Relaxed surfaces of NiSiO3 (C2/c)

Miller indices refer to the conventional cell with roughly a = 10.0 Å, b = 8.7 Å, c = 5.3 Å, beta = 112.5°. A slab's termination, or an adsorbate's site, needn't be the most stable one. Unless it was free, the lattice is the bulk crystal's, which may come from another functional.

A (110) slab (16 Ni, 48 O and 16 Si atoms), relaxed in RPBE with the first 40 atoms held:
80
Lattice="5.396 0 0 -1.8001 13.0365 0 0 0 26.6455" pbc="T T F"
Si 3.183 1.303 10.808
Si -0.415 7.821 10.808
O 4.609 2.123 10.948
O 2.418 5.605 10.866
O 1.011 8.642 10.948
O -1.18 12.123 10.866
O 1.911 2.31 11.138
O 3.709 8.828 11.138
Ni 4.047 4.868 11.747
Ni 0.449 11.386 11.747
O 3.207 0.107 11.969
Si 0.485 2.438 11.96
O -0.391 6.626 11.969
Si 2.283 8.956 11.96
O 0.28 3.976 12.47
O 2.078 10.494 12.47
Ni 1.349 5.776 12.669
Ni 3.147 12.295 12.669
O 0.509 1.259 13.138
O 2.307 7.777 13.138
O 3.089 5.064 13.508
O -0.509 11.582 13.508
Ni 2.249 0.546 13.977
Ni 4.047 7.065 13.977
O 3.318 2.347 14.175
O -0.28 8.865 14.175
Si 3.113 3.885 14.685
O 0.391 6.215 14.677
Si -0.485 10.403 14.685
O 2.189 12.734 14.677
Ni 4.947 1.455 14.899
Ni 1.349 7.973 14.899
O 1.687 4.013 15.508
O 3.485 10.531 15.508
O 4.385 4.199 15.698
O 0.787 10.718 15.698
O 1.18 0.718 15.78
Si 0.415 5.02 15.838
O 2.978 7.236 15.78
Si 2.213 11.539 15.838
O -0.175 5.347 6.952
O 1.623 11.866 6.952
O -0.279 2.523 7.583
O 1.519 9.042 7.583
Ni 4.062 0.484 7.654
Ni 0.464 7.002 7.654
Si -0.249 4.134 8.014
Si 1.549 10.653 8.014
O 2.228 6.489 8.31
O -1.37 13.007 8.31
Ni 1.175 1.788 8.618
Ni 2.972 8.306 8.618
O 1.203 4.086 8.919
O 3.001 10.605 8.919
O 3.876 4.399 9.077
O 0.278 10.917 9.077
O 2.928 0.977 9.22
O -0.67 7.495 9.22
Si 2.426 5.176 9.282
Si -1.172 11.695 9.282
Si 1.172 1.146 17.364
O 0.67 5.346 17.425
Si 2.97 7.665 17.364
O 2.468 11.864 17.425
O 5.118 1.924 17.569
O 1.52 8.442 17.568
O 2.395 2.236 17.726
O -1.203 8.755 17.726
Ni 2.424 4.535 18.027
Ni -1.175 11.053 18.027
O 3.168 6.352 18.335
O -0.43 12.87 18.335
Si 3.846 2.189 18.631
Si 0.249 8.707 18.631
Ni -0.464 5.839 18.992
Ni 1.333 12.357 18.992
O 3.877 3.799 19.062
O 0.279 10.318 19.062
O 3.773 0.975 19.694
O 0.175 7.494 19.693

A (110) slab with H added as an adsorbate (1 H, 16 Ni, 48 O and 16 Si atoms, net moment 0.3 μB), relaxed in RPBE with the first 60 atoms held:
81
Lattice="5.396 0 0 -1.8001 13.0365 0 0 0 26.6455" pbc="T T F"
O -0.175 5.347 5.702
O 1.623 11.866 5.702
O -0.279 2.523 6.333
O 1.519 9.042 6.333
Ni 4.062 0.484 6.404
Ni 0.464 7.002 6.404
Si -0.249 4.134 6.764
Si 1.549 10.653 6.764
O 2.228 6.489 7.06
O -1.37 13.007 7.06
Ni 1.175 1.788 7.368
Ni 2.972 8.306 7.368
O 1.203 4.086 7.669
O 3.001 10.605 7.669
O 3.876 4.399 7.827
O 0.278 10.917 7.827
O 2.928 0.977 7.97
Si 2.426 5.176 8.032
O -0.67 7.495 7.97
Si -1.172 11.695 8.032
Si 3.183 1.303 9.558
O 2.418 5.605 9.616
Si -0.415 7.821 9.558
O -1.18 12.123 9.616
O 4.609 2.123 9.698
O 1.011 8.642 9.698
O 1.911 2.31 9.888
O 3.709 8.828 9.888
Ni 4.047 4.868 10.497
Ni 0.449 11.386 10.497
O 3.207 0.107 10.719
Si 0.485 2.438 10.71
O -0.391 6.626 10.719
Si 2.283 8.956 10.71
O 0.28 3.976 11.22
O 2.078 10.494 11.22
Ni 1.349 5.776 11.419
Ni 3.147 12.295 11.419
O 0.509 1.259 11.888
O 2.307 7.777 11.888
O 3.089 5.064 12.258
O -0.509 11.582 12.258
Ni 2.249 0.546 12.727
Ni 4.047 7.065 12.727
O 3.318 2.347 12.925
O -0.28 8.865 12.925
Si 3.113 3.885 13.435
O 0.391 6.215 13.427
Si -0.485 10.403 13.435
O 2.189 12.734 13.427
Ni 4.947 1.455 13.649
Ni 1.349 7.973 13.649
O 1.687 4.013 14.258
O 3.485 10.531 14.258
O 4.385 4.199 14.448
O 0.787 10.718 14.448
O 1.18 0.718 14.53
O 2.978 7.236 14.53
Si 0.415 5.02 14.588
Si 2.213 11.539 14.588
Si 1.369 1.088 16.123
Si 2.971 7.709 16.102
O 2.478 11.973 16.146
O 0.625 5.426 16.156
O 2.789 1.936 16.316
O 1.532 8.504 16.334
O -1.189 8.77 16.472
O 0.113 2.096 16.562
Ni 2.268 4.729 16.953
Ni -1.354 11.106 17.021
O 3.146 6.43 17.125
O -0.38 12.851 17.172
Si 4.052 2.32 17.31
Si 0.24 8.685 17.39
Ni 1.284 11.869 17.62
Ni -0.506 5.819 17.74
O 3.862 3.878 17.767
O 0.237 10.261 17.945
O 0.181 7.464 18.439
O 3.931 1.175 18.544
H 4.734 1.08 19.081

A (110) slab with H added as an adsorbate (1 H, 16 Ni, 48 O and 16 Si atoms, net moment 0.3 μB), relaxed in RPBE with the first 60 atoms held:
81
Lattice="5.396 0 0 -1.8001 13.0365 0 0 0 26.6455" pbc="T T F"
O -0.175 5.347 5.702
O 1.623 11.866 5.702
O -0.279 2.523 6.333
O 1.519 9.042 6.333
Ni 4.062 0.484 6.404
Ni 0.464 7.002 6.404
Si -0.249 4.134 6.764
Si 1.549 10.653 6.764
O 2.228 6.489 7.06
O -1.37 13.007 7.06
Ni 1.175 1.788 7.368
Ni 2.972 8.306 7.368
O 1.203 4.086 7.669
O 3.001 10.605 7.669
O 3.876 4.399 7.827
O 0.278 10.917 7.827
O 2.928 0.977 7.97
Si 2.426 5.176 8.032
O -0.67 7.495 7.97
Si -1.172 11.695 8.032
Si 3.183 1.303 9.558
O 2.418 5.605 9.616
Si -0.415 7.821 9.558
O -1.18 12.123 9.616
O 4.609 2.123 9.698
O 1.011 8.642 9.698
O 1.911 2.31 9.888
O 3.709 8.828 9.888
Ni 4.047 4.868 10.497
Ni 0.449 11.386 10.497
O 3.207 0.107 10.719
Si 0.485 2.438 10.71
O -0.391 6.626 10.719
Si 2.283 8.956 10.71
O 0.28 3.976 11.22
O 2.078 10.494 11.22
Ni 1.349 5.776 11.419
Ni 3.147 12.295 11.419
O 0.509 1.259 11.888
O 2.307 7.777 11.888
O 3.089 5.064 12.258
O -0.509 11.582 12.258
Ni 2.249 0.546 12.727
Ni 4.047 7.065 12.727
O 3.318 2.347 12.925
O -0.28 8.865 12.925
Si 3.113 3.885 13.435
O 0.391 6.215 13.427
Si -0.485 10.403 13.435
O 2.189 12.734 13.427
Ni 4.947 1.455 13.649
Ni 1.349 7.973 13.649
O 1.687 4.013 14.258
O 3.485 10.531 14.258
O 4.385 4.199 14.448
O 0.787 10.718 14.448
O 1.18 0.718 14.53
O 2.978 7.236 14.53
Si 0.415 5.02 14.588
Si 2.213 11.539 14.588
Si 1.341 1.068 16.135
Si 2.958 7.702 16.104
O 2.479 11.971 16.149
O 0.617 5.424 16.156
O 1.517 8.496 16.341
O 2.719 1.973 16.379
O 0.029 2.009 16.549
O -1.204 8.764 16.483
Ni 2.259 4.724 16.941
Ni -1.368 11.082 17.042
O 3.133 6.427 17.127
O -0.365 12.807 17.152
Si 4.023 2.329 17.348
Si 0.225 8.656 17.402
Ni 1.27 11.775 17.579
Ni -0.521 5.794 17.743
O 3.859 3.903 17.764
O 0.214 10.221 17.984
O 0.172 7.433 18.444
O 4.03 1.289 18.66
H 3.449 1.553 19.389

A (110) slab (16 Ni, 48 O and 16 Si atoms), relaxed in RPBE with the first 60 atoms held:
80
Lattice="5.396 0 0 -1.8001 13.0365 0 0 0 26.6455" pbc="T T F"
O -0.175 5.347 5.702
O 1.623 11.866 5.702
O -0.279 2.523 6.333
O 1.519 9.042 6.333
Ni 4.062 0.484 6.404
Ni 0.464 7.002 6.404
Si -0.249 4.134 6.764
Si 1.549 10.653 6.764
O 2.228 6.489 7.06
O -1.37 13.007 7.06
Ni 1.175 1.788 7.368
Ni 2.972 8.306 7.368
O 1.203 4.086 7.669
O 3.001 10.605 7.669
O 3.876 4.399 7.827
O 0.278 10.917 7.827
O 2.928 0.977 7.97
Si 2.426 5.176 8.032
O -0.67 7.495 7.97
Si -1.172 11.695 8.032
Si 3.183 1.303 9.558
O 2.418 5.605 9.616
Si -0.415 7.821 9.558
O -1.18 12.123 9.616
O 4.609 2.123 9.698
O 1.011 8.642 9.698
O 1.911 2.31 9.888
O 3.709 8.828 9.888
Ni 4.047 4.868 10.497
Ni 0.449 11.386 10.497
O 3.207 0.107 10.719
Si 0.485 2.438 10.71
O -0.391 6.626 10.719
Si 2.283 8.956 10.71
O 0.28 3.976 11.22
O 2.078 10.494 11.22
Ni 1.349 5.776 11.419
Ni 3.147 12.295 11.419
O 0.509 1.259 11.888
O 2.307 7.777 11.888
O 3.089 5.064 12.258
O -0.509 11.582 12.258
Ni 2.249 0.546 12.727
Ni 4.047 7.065 12.727
O 3.318 2.347 12.925
O -0.28 8.865 12.925
Si 3.113 3.885 13.435
O 0.391 6.215 13.427
Si -0.485 10.403 13.435
O 2.189 12.734 13.427
Ni 4.947 1.455 13.649
Ni 1.349 7.973 13.649
O 1.687 4.013 14.258
O 3.485 10.531 14.258
O 4.385 4.199 14.448
O 0.787 10.718 14.448
O 1.18 0.718 14.53
O 2.978 7.236 14.53
Si 0.415 5.02 14.588
Si 2.213 11.539 14.588
Si 1.146 1.135 16.109
Si 2.987 7.683 16.113
O 0.68 5.338 16.18
O 2.436 11.893 16.17
O 5.092 1.895 16.338
O 1.534 8.456 16.318
O 2.37 2.202 16.489
O -1.195 8.79 16.497
Ni 2.437 4.542 16.809
Ni -1.285 11.092 16.935
O 3.196 6.369 17.085
O -0.454 12.826 17.058
Si 3.812 2.143 17.4
Si 0.276 8.755 17.389
Ni -0.424 5.908 17.721
O 3.84 3.75 17.841
Ni 1.281 12.278 17.757
O 0.314 10.339 17.86
O 3.734 0.91 18.441
O 0.204 7.535 18.451

A (110) slab with CO added as an adsorbate (1 C, 16 Ni, 49 O and 16 Si atoms, net moment 2 μB), relaxed in r2SCAN+U with the first 20 atoms held:
82
Lattice="5.2956 0 0 -1.4557 12.7414 0 0 0 26.3683" pbc="T T F"
O 3.254 4.926 5.713
O -0.122 11.295 5.715
Ni 2.078 0.227 6.316
O 3.023 2.112 6.296
Ni 3.998 6.598 6.316
O -0.352 8.483 6.3
Si 3.172 3.693 6.7
Si -0.203 10.064 6.703
O 0.351 5.999 7.147
O 2.272 12.371 7.147
Ni 4.497 1.412 7.436
Ni 1.122 7.781 7.436
O 4.676 3.547 7.491
O 1.301 9.918 7.494
O 0.987 0.603 7.893
O 2.021 3.98 7.88
O 2.907 6.971 7.894
O 3.942 10.352 7.883
Si 0.515 4.646 7.998
Si 2.436 11.019 8
Si 0.986 0.827 9.477
Si 2.906 7.206 9.477
O 4.788 1.546 9.568
O 0.391 4.881 9.583
O 1.413 7.931 9.573
O 2.311 11.245 9.588
O 2.168 1.886 9.885
O 4.085 8.267 9.898
Ni 2.083 4.175 10.287
Ni 3.997 10.543 10.306
O 2.968 5.979 10.536
O -0.405 12.341 10.541
Si 3.619 1.872 10.672
Si 0.245 8.25 10.681
O 3.719 3.379 11.175
O 0.34 9.754 11.201
Ni 4.703 5.141 11.317
Ni 1.329 11.514 11.324
O 3.653 0.668 11.757
O 0.281 7.047 11.765
O 1.178 4.411 12.095
O 3.091 10.78 12.125
Ni 2.03 6.3 12.553
Ni -1.347 12.685 12.563
O 1.105 1.698 12.651
O 3.02 8.071 12.71
Si 1.211 3.203 13.173
Si 3.122 9.581 13.213
O 3.774 5.464 13.27
O 0.386 11.859 13.348
Ni 2.739 0.929 13.556
Ni -0.64 7.254 13.563
O 2.67 3.176 13.949
O -0.726 9.566 14.013
O 4.409 0.237 14.305
O 0.039 3.514 14.268
O 1.023 6.533 14.308
O 1.95 9.917 14.313
Si 3.845 4.256 14.368
Si 0.455 10.634 14.412
Si 4.3 0.475 15.893
O 3.846 4.565 15.92
Si 0.947 6.79 15.895
O 0.463 10.87 15.998
O 2.813 1.167 16.055
O -0.551 7.44 16.083
O 2.081 7.918 16.326
O 0.149 1.571 16.385
Ni 0.272 3.742 16.42
Ni 2.251 10.059 16.443
O 3.013 11.852 16.736
O 1.17 5.464 16.785
Si 1.635 1.448 17.195
Si 3.536 7.747 17.175
O 1.723 3.044 17.613
O 3.696 9.327 17.596
Ni -0.632 11.27 17.564
Ni 2.599 4.825 17.85
O 1.543 0.214 18.185
O 3.325 6.54 18.198
C 3.671 4.26 19.156
O 4.346 3.965 20.011

A (110) slab with CO added as an adsorbate (1 C, 16 Ni, 49 O and 16 Si atoms), relaxed in r2SCAN+U with the first 20 atoms held:
82
Lattice="5.2956 0 0 -1.4557 12.7414 0 0 0 26.3683" pbc="T T F"
O 3.254 4.926 5.713
O -0.122 11.295 5.715
Ni 2.078 0.227 6.316
O 3.023 2.112 6.296
Ni 3.998 6.598 6.316
O -0.352 8.483 6.3
Si 3.172 3.693 6.7
Si -0.203 10.064 6.703
O 0.351 5.999 7.147
O 2.272 12.371 7.147
Ni 4.497 1.412 7.436
Ni 1.122 7.781 7.436
O 4.676 3.547 7.491
O 1.301 9.918 7.494
O 0.987 0.603 7.893
O 2.021 3.98 7.88
O 2.907 6.971 7.894
O 3.942 10.352 7.883
Si 0.515 4.646 7.998
Si 2.436 11.019 8
Si 0.985 0.834 9.476
Si 2.907 7.201 9.477
O 4.788 1.556 9.571
O 0.391 4.876 9.585
O 1.414 7.923 9.572
O 2.312 11.249 9.586
O 2.165 1.895 9.89
O 4.088 8.261 9.891
Ni 2.08 4.172 10.296
Ni 4.001 10.542 10.294
O 2.972 5.973 10.539
O -0.406 12.347 10.538
Si 3.618 1.876 10.677
Si 0.245 8.244 10.679
O 3.717 3.38 11.194
O 0.342 9.751 11.19
Ni 4.706 5.142 11.322
Ni 1.329 11.513 11.319
O 3.65 0.67 11.756
O 0.279 7.041 11.762
O 1.174 4.41 12.109
O 3.092 10.776 12.105
Ni -1.341 12.678 12.543
Ni 2.04 6.304 12.551
O 1.107 1.702 12.683
O 3.029 8.064 12.678
Si 1.206 3.209 13.195
Si 3.122 9.571 13.185
O 3.776 5.48 13.33
O 0.39 11.843 13.319
Ni 2.737 0.903 13.568
Ni -0.624 7.275 13.576
O 2.652 3.201 13.995
O -0.723 9.552 13.979
O 4.419 0.188 14.274
O 0.032 3.528 14.294
O 1.058 6.557 14.291
O 1.949 9.895 14.286
Si 3.838 4.259 14.402
Si 0.457 10.617 14.382
Si 4.287 0.428 15.859
Si 0.976 6.796 15.881
O 2.778 1.09 15.971
O 3.864 4.505 15.983
O -0.524 7.47 16.029
O 0.457 10.853 15.964
O 2.113 7.91 16.347
O 0.125 1.526 16.357
Ni 0.351 3.688 16.409
Ni 2.243 10.045 16.418
O 1.184 5.448 16.737
O 2.998 11.826 16.722
Si 1.623 1.373 17.149
Si 3.599 7.787 17.172
Ni -0.639 11.223 17.54
O 1.763 2.945 17.57
Ni 2.819 4.811 17.639
O 3.726 9.372 17.558
O 1.552 0.15 18.149
O 3.488 6.602 18.206
C 4.148 4.241 19.084
O 4.812 4.178 19.987

A (110) slab with H2O added as an adsorbate (2 H, 16 Ni, 49 O and 16 Si atoms), relaxed in r2SCAN+U with the first 20 atoms held:
83
Lattice="5.2956 0 0 -1.4557 12.7414 0 0 0 26.3683" pbc="T T F"
O 3.254 4.926 5.713
O -0.122 11.295 5.715
Ni 2.078 0.227 6.316
O 3.023 2.112 6.296
Ni 3.998 6.598 6.316
O -0.352 8.483 6.3
Si 3.172 3.693 6.7
Si -0.203 10.064 6.703
O 0.351 5.999 7.147
O 2.272 12.371 7.147
Ni 4.497 1.412 7.436
Ni 1.122 7.781 7.436
O 4.676 3.547 7.491
O 1.301 9.918 7.494
O 0.987 0.603 7.893
O 2.021 3.98 7.88
O 2.907 6.971 7.894
O 3.942 10.352 7.883
Si 0.515 4.646 7.998
Si 2.436 11.019 8
Si 0.984 0.83 9.477
Si 2.908 7.205 9.476
O 4.786 1.55 9.57
O 0.392 4.878 9.584
O 1.417 7.934 9.571
O 2.31 11.247 9.587
O 2.165 1.889 9.888
O 4.089 8.266 9.891
Ni 2.078 4.172 10.299
Ni 3.996 10.547 10.304
O 2.969 5.977 10.537
O -0.408 12.345 10.541
Si 3.617 1.874 10.676
Si 0.247 8.252 10.676
O 3.717 3.38 11.183
O 0.339 9.755 11.198
Ni 4.706 5.139 11.319
Ni 1.326 11.52 11.322
O 3.649 0.671 11.76
O 0.287 7.046 11.756
O 1.172 4.413 12.109
O 3.085 10.786 12.122
Ni 2.044 6.301 12.537
Ni -1.348 12.691 12.562
O 1.102 1.701 12.665
O 3.029 8.071 12.683
Si 1.18 3.207 13.196
Si 3.121 9.577 13.196
O 3.78 5.476 13.292
O 0.39 11.854 13.341
Ni -0.622 7.269 13.549
Ni 2.731 0.931 13.564
O 2.641 3.191 13.975
O -0.726 9.561 13.99
O 4.411 0.234 14.307
O -0.004 3.499 14.269
O 1.068 6.579 14.291
O 1.949 9.894 14.308
Si 3.837 4.247 14.362
Si 0.455 10.623 14.395
Si 4.254 0.461 15.89
O 3.789 4.582 15.924
Si 0.978 6.81 15.875
O 2.737 1.108 16.003
O -0.497 7.532 16.033
O 0.452 10.844 15.982
O 0.065 1.564 16.441
O 2.141 7.882 16.388
Ni 2.243 10.057 16.43
O 2.98 11.84 16.733
Ni 0.119 3.772 16.771
O 1.089 5.495 16.781
Si 1.586 1.402 17.18
Si 3.635 7.806 17.172
Ni 2.697 4.738 17.541
Ni -0.649 11.253 17.544
O 1.745 2.952 17.65
O 3.72 9.376 17.6
O 1.529 0.168 18.176
O 3.591 6.582 18.205
O 4.503 4.417 18.528
H 4.354 5.528 18.525
H 4.62 4.022 19.396

A (110) slab with H2O added as an adsorbate (2 H, 16 Ni, 49 O and 16 Si atoms, net moment 2 μB), relaxed in r2SCAN+U with the first 20 atoms held:
83
Lattice="5.2956 0 0 -1.4557 12.7414 0 0 0 26.3683" pbc="T T F"
O 3.254 4.926 5.713
O -0.122 11.295 5.715
Ni 2.078 0.227 6.316
O 3.023 2.112 6.296
Ni 3.998 6.598 6.316
O -0.352 8.483 6.3
Si 3.172 3.693 6.7
Si -0.203 10.064 6.703
O 0.351 5.999 7.147
O 2.272 12.371 7.147
Ni 4.497 1.412 7.436
Ni 1.122 7.781 7.436
O 4.676 3.547 7.491
O 1.301 9.918 7.494
O 0.987 0.603 7.893
O 2.021 3.98 7.88
O 2.907 6.971 7.894
O 3.942 10.352 7.883
Si 0.515 4.646 7.998
Si 2.436 11.019 8
Si 0.982 0.833 9.477
Si 2.909 7.21 9.474
O 4.785 1.554 9.573
O 0.39 4.874 9.584
O 1.423 7.948 9.565
O 2.31 11.247 9.589
O 2.164 1.888 9.894
O 4.093 8.27 9.883
Ni 2.072 4.173 10.313
Ni 3.993 10.553 10.315
O 2.965 5.98 10.528
O -0.41 12.352 10.55
Si 3.616 1.877 10.681
Si 0.25 8.26 10.666
O 3.709 3.379 11.196
O 0.336 9.76 11.202
Ni 4.702 5.14 11.314
Ni 1.327 11.521 11.325
O 0.292 7.053 11.741
O 3.657 0.672 11.764
O 1.165 4.414 12.119
O 3.085 10.791 12.139
Ni 2.028 6.307 12.533
Ni -1.344 12.703 12.575
O 1.142 1.715 12.717
O 3.023 8.078 12.653
Si 1.171 3.234 13.239
O 3.782 5.505 13.227
Si 3.107 9.57 13.201
O 0.377 11.834 13.336
Ni -0.628 7.277 13.512
Ni 2.735 0.911 13.567
O -0.747 9.532 14.019
O 2.582 3.309 14.092
O -0.085 3.475 14.233
O 4.385 0.21 14.309
O 1.031 6.608 14.289
O 1.928 9.865 14.312
Si 3.834 4.341 14.368
Si 0.439 10.606 14.395
Si 4.266 0.455 15.897
O 3.915 4.887 15.878
Si 1.226 6.687 15.89
O 0.45 10.859 15.974
O 2.78 1.149 16.071
O 2.568 7.592 16.22
O 0.131 1.504 16.399
O -0.035 7.572 16.445
Ni 2.228 10.086 16.414
O 1.308 5.237 16.588
O 2.978 11.839 16.739
Ni 0.124 3.685 16.763
Si 1.592 1.343 17.237
Ni 2.75 4.241 17.224
Si 3.862 7.854 17.221
O 3.7 9.442 17.507
Ni -0.656 11.226 17.559
O 1.637 2.849 17.845
O 1.547 0.093 18.201
O 4.188 3.787 18.239
H 4.096 6.111 18.645
O 3.749 7.01 18.592
H 4.078 3.02 18.811

A (110) slab with H2O added as an adsorbate (2 H, 16 Ni, 49 O and 16 Si atoms, net moment 2 μB), relaxed in r2SCAN+U with the first 20 atoms held:
83
Lattice="5.2956 0 0 -1.4557 12.7414 0 0 0 26.3683" pbc="T T F"
O 3.254 4.926 5.713
O -0.122 11.295 5.715
Ni 2.078 0.227 6.316
O 3.023 2.112 6.296
Ni 3.998 6.598 6.316
O -0.352 8.483 6.3
Si 3.172 3.693 6.7
Si -0.203 10.064 6.703
O 0.351 5.999 7.147
O 2.272 12.371 7.147
Ni 4.497 1.412 7.436
Ni 1.122 7.781 7.436
O 4.676 3.547 7.491
O 1.301 9.918 7.494
O 0.987 0.603 7.893
O 2.021 3.98 7.88
O 2.907 6.971 7.894
O 3.942 10.352 7.883
Si 0.515 4.646 7.998
Si 2.436 11.019 8
Si 0.998 0.833 9.474
Si 2.904 7.203 9.479
O 4.811 1.572 9.574
O 0.386 4.881 9.583
O 1.409 7.922 9.579
O 2.315 11.244 9.588
O 2.194 1.88 9.864
O 4.082 8.266 9.902
Ni 2.075 4.179 10.297
Ni 4.003 10.543 10.301
O 2.969 5.978 10.543
O -0.398 12.341 10.533
Si 3.631 1.88 10.67
Si 0.242 8.244 10.688
O 3.706 3.383 11.195
O 0.343 9.751 11.203
Ni 4.697 5.141 11.324
Ni 1.337 11.516 11.316
O 3.682 0.667 11.744
O 0.268 7.046 11.778
O 1.162 4.419 12.092
O 3.095 10.784 12.122
Ni -1.319 12.701 12.539
O 1.18 1.691 12.585
Ni 2.021 6.292 12.569
O 3.011 8.069 12.72
Si 1.132 3.189 13.154
Si 3.125 9.582 13.205
O 0.408 11.866 13.322
O 3.732 5.477 13.351
Ni 2.764 0.937 13.529
Ni -0.648 7.247 13.586
O -0.721 9.575 13.998
O -0.181 3.339 14.059
O 2.496 3.255 14.077
O 4.451 0.296 14.298
O 1.02 6.5 14.324
O 1.957 9.926 14.316
Si 3.794 4.209 14.377
Si 0.457 10.642 14.384
Si 4.268 0.536 15.875
Si 0.907 6.765 15.904
O 2.74 1.146 15.983
O 3.956 4.464 15.97
O -0.579 7.471 16.023
O 0.45 10.895 15.968
O 0.061 1.68 16.441
O 2.052 7.876 16.378
Ni 2.229 10.111 16.416
Ni 0.274 3.732 16.678
O 2.991 11.916 16.722
O 1.075 5.436 16.823
Si 1.598 1.452 17.155
Si 3.55 7.806 17.165
O 3.685 9.399 17.533
Ni -0.657 11.285 17.517
O 1.758 3.019 17.592
Ni 2.81 4.824 17.575
O 1.517 0.219 18.145
O 3.494 6.626 18.217
O 4.238 4.307 19.007
H 4.355 5.27 19.166
H 3.895 3.905 19.811

A (110) slab with H2O added as an adsorbate (2 H, 16 Ni, 49 O and 16 Si atoms), relaxed in r2SCAN+U with the first 20 atoms held:
83
Lattice="5.2956 0 0 -1.4557 12.7414 0 0 0 26.3683" pbc="T T F"
O 3.254 4.926 5.713
O -0.122 11.295 5.715
Ni 2.078 0.227 6.316
O 3.023 2.112 6.296
Ni 3.998 6.598 6.316
O -0.352 8.483 6.3
Si 3.172 3.693 6.7
Si -0.203 10.064 6.703
O 0.351 5.999 7.147
O 2.272 12.371 7.147
Ni 4.497 1.412 7.436
Ni 1.122 7.781 7.436
O 4.676 3.547 7.491
O 1.301 9.918 7.494
O 0.987 0.603 7.893
O 2.021 3.98 7.88
O 2.907 6.971 7.894
O 3.942 10.352 7.883
Si 0.515 4.646 7.998
Si 2.436 11.019 8
Si 0.983 0.833 9.476
Si 2.909 7.202 9.476
O 4.786 1.554 9.569
O 0.39 4.879 9.584
O 1.419 7.934 9.572
O 2.311 11.246 9.587
O 2.165 1.891 9.886
O 4.091 8.261 9.895
Ni 2.074 4.172 10.305
Ni 3.997 10.546 10.302
O 2.968 5.976 10.537
O -0.409 12.346 10.54
Si 3.616 1.876 10.675
Si 0.25 8.251 10.678
O 3.713 3.38 11.187
O 0.34 9.755 11.2
Ni 4.704 5.135 11.321
Ni 1.327 11.521 11.32
O 3.65 0.671 11.756
O 0.296 7.049 11.763
O 1.168 4.415 12.112
O 3.085 10.778 12.119
Ni 2.042 6.292 12.546
Ni -1.344 12.697 12.551
O 1.116 1.707 12.67
O 3.028 8.063 12.697
Si 1.168 3.214 13.21
Si 3.117 9.574 13.197
O 3.78 5.484 13.274
O 0.389 11.85 13.325
Ni -0.614 7.257 13.542
Ni 2.734 0.931 13.564
O 2.611 3.229 14.012
O -0.732 9.555 13.998
O -0.045 3.487 14.246
O 4.412 0.209 14.287
O 1.06 6.552 14.326
O 1.943 9.894 14.309
Si 3.827 4.274 14.376
Si 0.448 10.626 14.383
Si 4.257 0.475 15.864
O 3.803 4.692 15.916
Si 1.032 6.785 15.913
O 2.736 1.112 15.958
O 0.437 10.86 15.969
O -0.398 7.583 16.124
O 0.076 1.559 16.402
O 2.217 7.871 16.368
Ni 2.225 10.116 16.419
O 2.969 11.869 16.734
Ni 0.097 3.805 16.858
O 1.131 5.52 16.88
Si 1.588 1.408 17.143
Si 3.68 7.912 17.142
Ni -0.65 11.301 17.538
O 1.745 2.937 17.634
Ni 2.746 4.652 17.597
O 3.712 9.458 17.593
O 1.554 0.183 18.152
O 3.58 6.736 18.28
O 4.388 4.154 18.514
H 4.361 6.237 18.57
H 4.35 3.416 19.126

A (110) slab (16 Ni, 48 O and 16 Si atoms), relaxed in r2SCAN+U with the first 20 atoms held:
80
Lattice="5.2956 0 0 -1.4557 12.7414 0 0 0 26.3683" pbc="T T F"
O 3.254 4.926 5.713
O -0.122 11.295 5.715
Ni 2.078 0.227 6.316
O 3.023 2.112 6.296
Ni 3.998 6.598 6.316
O -0.352 8.483 6.3
Si 3.172 3.693 6.7
Si -0.203 10.064 6.703
O 0.351 5.999 7.147
O 2.272 12.371 7.147
Ni 4.497 1.412 7.436
Ni 1.122 7.781 7.436
O 4.676 3.547 7.491
O 1.301 9.918 7.494
O 0.987 0.603 7.893
O 2.021 3.98 7.88
O 2.907 6.971 7.894
O 3.942 10.352 7.883
Si 0.515 4.646 7.998
Si 2.436 11.019 8
Si 0.987 0.833 9.477
Si 2.906 7.203 9.477
O 4.79 1.556 9.572
O 0.391 4.876 9.585
O 1.413 7.925 9.571
O 2.311 11.248 9.586
O 2.167 1.894 9.89
O 4.087 8.264 9.889
Ni 2.08 4.173 10.296
Ni 3.999 10.544 10.297
O 2.971 5.975 10.539
O -0.405 12.346 10.538
Si 3.62 1.876 10.678
Si 0.244 8.246 10.677
O 3.717 3.382 11.19
O 0.342 9.752 11.19
Ni 4.705 5.144 11.321
Ni 1.329 11.515 11.32
O 3.652 0.671 11.758
O 0.275 7.042 11.758
O 1.171 4.409 12.11
O 3.091 10.78 12.111
Ni 2.036 6.307 12.548
Ni -1.339 12.678 12.55
O 1.104 1.699 12.681
O 3.023 8.07 12.678
Si 1.204 3.205 13.191
Si 3.122 9.575 13.191
O 3.771 5.477 13.332
O 0.394 11.845 13.33
Ni 2.742 0.906 13.574
Ni -0.634 7.28 13.571
O 2.659 3.186 13.975
O -0.72 9.556 13.978
O 4.43 0.199 14.284
O 0.037 3.529 14.299
O 1.053 6.577 14.283
O 1.953 9.896 14.298
Si 3.837 4.247 14.392
Si 0.46 10.617 14.392
Si 4.305 0.432 15.87
Si 0.93 6.805 15.87
O 2.797 1.096 15.983
O 3.835 4.476 15.975
O -0.575 7.47 15.99
O 0.459 10.846 15.975
O 0.144 1.534 16.374
Ni 0.323 3.67 16.434
O 2.066 7.903 16.375
Ni 2.243 10.04 16.434
O 1.094 5.451 16.72
O 3.012 11.823 16.724
Si 1.648 1.387 17.166
Si 3.568 7.757 17.169
O 1.797 2.966 17.569
Ni 2.743 4.852 17.551
O 3.716 9.338 17.573
Ni -0.633 11.222 17.552
O 1.568 0.153 18.152
O 3.485 6.524 18.155
